Relaxed structures: Fm-3m RbF(100) on Cmc21 Bi2GeO5(110)

6 cells of RbF(100) on 2 of Bi2GeO5(110), with [001] along [001]; the film is strained by −1.0% and −4.2% in the plane and +1.3% along its normal. The learned potential PET-MAD placed the film on the substrate, for up to three pairs of terminations. DFT then relaxed up to 6 Å on each side of the interface, with the rest of the substrate held and the rest of the film rigid, and the same atoms of each slab alone.

The interface (32 Bi, 42 F, 16 Ge, 80 O and 42 Rb atoms), relaxed in r2SCAN+rVV10:
212
Lattice="5.356 0 0 0 16.603 0 0 0 53.76" pbc="T T F"
Bi 4.975 4.072 7.243
Bi 4.975 12.374 7.243
O 3.476 5.552 7.617
O 3.476 13.853 7.617
O 3.787 2.497 7.826
O 3.787 10.798 7.826
O 0.701 3.326 8.854
Ge 2.99 6.582 8.93
O 3.189 8.277 8.925
O 0.701 11.627 8.854
Ge 2.99 14.884 8.93
O 3.189 16.578 8.925
Bi 5.094 1.25 9.047
Bi 5.094 9.552 9.047
O 1.252 6.256 9.236
O 1.252 14.557 9.236
Bi 2.475 3.513 10.319
O 3.907 5.916 10.329
Bi 2.475 11.814 10.319
O 3.907 14.217 10.329
Ge 0.277 6.038 10.727
Ge 0.277 14.339 10.727
O 4.147 1.88 10.845
O 4.147 10.181 10.845
O 1.452 1.786 11.043
O 1.452 10.088 11.043
O 0.794 4.546 11.42
O 0.794 12.848 11.42
O 0.457 7.396 11.778
O 0.457 15.698 11.778
Bi 2.665 0.076 11.911
Bi 2.665 8.377 11.911
Bi 5.35 2.529 12.589
O 3.13 3.69 12.623
Bi 5.35 10.83 12.589
O 3.13 11.991 12.623
O 4.139 0.833 13.481
O 4.139 9.135 13.481
O 1.461 0.799 13.58
O 3.13 6.559 13.627
O 1.461 9.1 13.58
O 3.13 14.861 13.627
Ge 2.844 4.867 13.86
Ge 2.844 13.168 13.86
Bi 0.017 7.514 14.268
Bi 0.017 15.815 14.268
O 1.132 4.69 14.365
O 1.132 12.992 14.365
O 3.81 4.366 15.293
O 3.81 12.667 15.293
Bi 2.695 1.542 15.39
Bi 2.695 9.843 15.39
Ge 0.166 4.189 15.799
Ge 0.166 12.49 15.799
O 0.452 2.497 16.032
O 0.452 10.798 16.032
O 4.139 8.257 16.079
O 4.139 16.558 16.079
O 1.461 8.222 16.177
O 1.461 16.524 16.177
O 0.452 5.366 17.036
O 0.452 13.668 17.036
Bi 2.695 6.513 17.13
Bi 2.695 14.814 17.13
Bi 0.017 0.732 17.705
Bi 0.017 9.034 17.705
O 3.13 1.878 17.799
O 3.13 10.18 17.799
O 4.139 7.324 18.657
O 4.139 15.625 18.657
O 3.13 4.748 18.803
O 1.461 7.289 18.756
O 3.13 13.049 18.803
O 1.461 15.591 18.756
Ge 2.844 3.056 19.036
Ge 2.844 11.357 19.036
Bi 0.017 5.703 19.444
Bi 0.017 14.004 19.444
O 1.132 2.879 19.541
O 1.132 11.181 19.541
O 3.81 2.554 20.469
O 3.81 10.856 20.469
Bi 2.695 8.032 20.566
Bi 2.695 16.334 20.566
Ge 0.166 2.378 20.975
Ge 0.166 10.679 20.975
O 0.452 0.685 21.208
O 0.452 8.987 21.208
O 4.139 6.446 21.255
O 4.139 14.747 21.255
O 1.461 6.411 21.353
O 1.461 14.713 21.353
O 0.484 3.545 22.214
O 0.478 11.847 22.215
Bi 2.7 4.819 22.384
Bi 2.587 13.072 22.398
O 3.213 0.291 22.808
O 3.281 8.629 22.821
Bi 5.332 7.296 22.878
Bi 5.302 15.601 22.861
O 1.475 5.634 24.037
O 4.101 5.621 23.971
O 1.398 13.891 24.033
O 4.039 13.937 23.983
Ge 2.833 1.177 24.229
Ge 2.82 9.481 24.236
O 3.092 2.874 24.496
O 2.859 11.202 24.482
O 1.115 0.901 24.59
O 1.149 8.988 24.578
Bi 0.113 3.985 24.854
Bi 5.29 12.298 24.903
O 3.827 0.329 25.458
O 3.837 8.786 25.545
Bi 2.632 6.191 25.837
Bi 2.638 14.507 25.786
Ge 0.149 0.603 26.087
Ge 0.185 8.864 26.104
O 4.177 4.655 26.531
O 1.565 4.501 26.55
O 1.352 12.906 26.565
O 3.969 12.893 26.554
O 0.64 7.399 26.844
O 0.682 15.772 26.815
O 5.323 2.125 26.905
O 0.379 10.403 26.886
Bi 3.076 2.949 26.999
Bi 2.569 11.266 27.003
F 3.662 3.464 29.115
Rb 4.412 6.343 29.108
F 2.129 11.786 29.154
Rb 1.561 14.694 29.309
Rb 4.349 0.534 29.471
Rb 1.576 8.78 29.467
Rb 4.803 11.858 29.52
Rb 1.01 3.541 29.624
F 4.234 9.117 29.58
F 1.688 0.885 29.679
F 1.739 6.127 29.709
F 4.23 14.489 29.746
F 4.304 0.752 32.304
Rb 4.11 3.485 32.338
F 4.337 6.191 32.269
F 1.617 9.046 32.309
Rb 4.3 8.962 32.305
Rb 1.772 11.775 32.314
F 4.45 11.756 32.331
F 1.6 14.5 32.288
Rb 1.619 0.672 32.359
F 1.435 3.461 32.375
Rb 1.648 6.254 32.365
Rb 4.285 14.551 32.39
F 1.618 0.704 35.155
Rb 4.296 0.704 35.155
Rb 1.618 3.471 35.155
F 4.296 3.471 35.155
F 1.618 6.238 35.155
Rb 4.296 6.238 35.155
Rb 1.618 9.005 35.155
F 4.296 9.005 35.155
F 1.618 11.772 35.155
Rb 4.296 11.772 35.155
Rb 1.618 14.54 35.155
F 4.296 14.54 35.155
Rb 1.618 0.704 37.986
F 4.296 0.704 37.986
F 1.618 3.471 37.986
Rb 4.296 3.471 37.986
Rb 1.618 6.238 37.986
F 4.296 6.238 37.986
F 1.618 9.005 37.986
Rb 4.296 9.005 37.986
Rb 1.618 11.772 37.986
F 4.296 11.772 37.986
F 1.618 14.54 37.986
Rb 4.296 14.54 37.986
F 1.618 0.704 40.818
Rb 4.296 0.704 40.818
Rb 1.618 3.471 40.818
F 4.296 3.471 40.818
F 1.618 6.238 40.818
Rb 4.296 6.238 40.818
Rb 1.618 9.005 40.818
F 4.296 9.005 40.818
F 1.618 11.772 40.818
Rb 4.296 11.772 40.818
Rb 1.618 14.54 40.818
F 4.296 14.54 40.818
Rb 1.625 0.712 43.644
Rb 4.303 3.479 43.644
Rb 1.625 6.246 43.644
Rb 4.303 9.013 43.644
Rb 1.625 11.78 43.644
Rb 4.303 14.547 43.644
F 4.301 0.709 43.678
F 1.623 3.476 43.678
F 4.301 6.244 43.678
F 1.623 9.011 43.678
F 4.301 11.778 43.678
F 1.623 14.545 43.678
F 1.616 0.703 46.425
F 4.294 3.47 46.425
F 1.616 6.237 46.425
F 4.294 9.005 46.425
F 1.616 11.772 46.425
F 4.294 14.539 46.425
Rb 4.295 0.705 46.489
Rb 1.617 3.472 46.489
Rb 4.295 6.239 46.489
Rb 1.617 9.006 46.489
Rb 4.295 11.773 46.489
Rb 1.617 14.54 46.489

The strained slab of Fm-3m RbF(100) alone (42 F and 42 Rb atoms), relaxed in r2SCAN+rVV10:
84
Lattice="5.356 0 0 0 16.603 0 0 0 30.24" pbc="T T F"
Rb 4.298 0.71 6.617
Rb 1.62 3.478 6.617
Rb 4.298 6.245 6.617
Rb 1.62 9.012 6.617
Rb 4.298 11.779 6.617
Rb 1.62 14.546 6.617
F 1.619 0.71 6.681
F 4.297 3.477 6.681
F 1.619 6.244 6.681
F 4.297 9.011 6.681
F 1.619 11.778 6.681
F 4.297 14.546 6.681
F 4.298 0.71 9.434
F 1.62 3.478 9.434
F 4.298 6.245 9.434
F 1.62 9.012 9.434
F 4.298 11.779 9.434
F 1.62 14.546 9.434
Rb 1.621 0.71 9.464
Rb 4.299 3.477 9.464
Rb 1.621 6.245 9.464
Rb 4.299 9.012 9.464
Rb 1.621 11.779 9.464
Rb 4.299 14.546 9.464
F 1.622 0.709 12.289
Rb 4.3 0.709 12.289
Rb 1.622 3.477 12.289
F 4.3 3.477 12.289
F 1.622 6.244 12.289
Rb 4.3 6.244 12.289
Rb 1.622 9.011 12.289
F 4.3 9.011 12.289
F 1.622 11.778 12.289
Rb 4.3 11.778 12.289
Rb 1.622 14.545 12.289
F 4.3 14.545 12.289
Rb 1.622 0.709 15.121
F 4.3 0.709 15.121
F 1.622 3.477 15.121
Rb 4.3 3.477 15.121
Rb 1.622 6.244 15.121
F 4.3 6.244 15.121
F 1.622 9.011 15.121
Rb 4.3 9.011 15.121
Rb 1.622 11.778 15.121
F 4.3 11.778 15.121
F 1.622 14.545 15.121
Rb 4.3 14.545 15.121
F 1.622 0.709 17.952
Rb 4.3 0.709 17.952
Rb 1.622 3.477 17.952
F 4.3 3.477 17.952
F 1.622 6.244 17.952
Rb 4.3 6.244 17.952
Rb 1.622 9.011 17.952
F 4.3 9.011 17.952
F 1.622 11.778 17.952
Rb 4.3 11.778 17.952
Rb 1.622 14.545 17.952
F 4.3 14.545 17.952
Rb 1.629 0.717 20.778
F 4.305 0.715 20.812
F 1.627 3.482 20.812
Rb 4.307 3.484 20.778
F 4.305 6.249 20.812
Rb 1.629 6.252 20.778
F 1.627 9.016 20.812
Rb 4.307 9.019 20.778
Rb 1.629 11.786 20.778
F 4.305 11.784 20.812
F 1.627 14.551 20.812
Rb 4.307 14.553 20.778
F 1.619 0.709 23.559
Rb 4.298 0.71 23.624
Rb 1.62 3.477 23.624
F 4.298 3.476 23.559
F 1.619 6.243 23.559
Rb 4.298 6.245 23.624
Rb 1.62 9.012 23.624
F 4.298 9.01 23.559
F 1.619 11.777 23.559
Rb 4.298 11.779 23.624
Rb 1.62 14.546 23.624
F 4.298 14.545 23.559
